Computed properties of NaLiCa2AsP (Pm)

This crystal was derived from NaCaP (F-43m; itself a constructed crystal) by replacing 50% of the P by As in an ordered pattern, then making a 2 + 2 superlattice of Na and Li (100) planes ({110} on the underlying cubic axes).

r2SCAN: meta-GGA DFT (our DFT code), gave the structure
HSE06: hybrid DFT (our DFT code), at the r2SCAN geometry
PBEsol: plane-wave DFT (our DFT code), relaxed for itself

Computing times, on virtual CPUs of a shared AMD EPYC server
Method | k-points | One run
r2SCAN (our DFT code) | 6×4×3 | 2.1 min on 1 CPU
PBEsol (our DFT code) | 6×4×3 | 62 s on 1 CPU
MN15-L (VASP) | 6×4×3 | not given
r2SCAN+D3(BJ) (our DFT code) | 6×4×3 | 64 s on 1 CPU
B3PW91 (VASP) | 3×2×2 | not given
HSE06 (our DFT code) | 3×2×2 | 73 s on 1 CPU
One run is the wall time to compute the 12-atom cell from scratch, at fixed geometry with those k-points, plus any analysis of its bands, orbitals and charges, which differs between methods.

The formation energy's elemental references include orthorhombic P.

The crystal is monoclinic (Pm). Its primitive cell in extended XYZ format, in Å:
12
Lattice="4.7626 0 0 0 6.7098 0.0019 0 0.0027 9.4404" pbc="T T T"
Li 0 0.061 0.008
Li 2.381 3.457 2.349
Na 0 6.655 4.703
Na 2.381 3.301 7.102
As 2.381 5.075 0.069
As 2.381 4.962 4.647
P 0 1.72 2.302
P 0 1.604 7.151
Ca 0 3.366 0.029
Ca 0 3.253 4.691
Ca 2.381 0.123 2.331
Ca 2.381 6.693 7.111

Property | r2SCAN | HSE06 | PBEsol
Band gap (eV) | 2.05 | 2.38 | 1.65
Formation energy (eV/atom) | −1.070 | n/a | −0.893
Volume per atom (Å³) | 25.14 | n/a | 24.54
Mean static permittivity | 10.0 | n/a | 10.7
Bulk modulus (GPa) | n/a | n/a | 39
Mean electronic permittivity | 5.65 | n/a | 6.41

In r2SCAN the gap is direct in this ordered cell; the valence edge is mainly As p; the conduction edge is mainly Ca d and Ca p.

At 0 K, r2SCAN finds no imaginary vibration at the zone centre.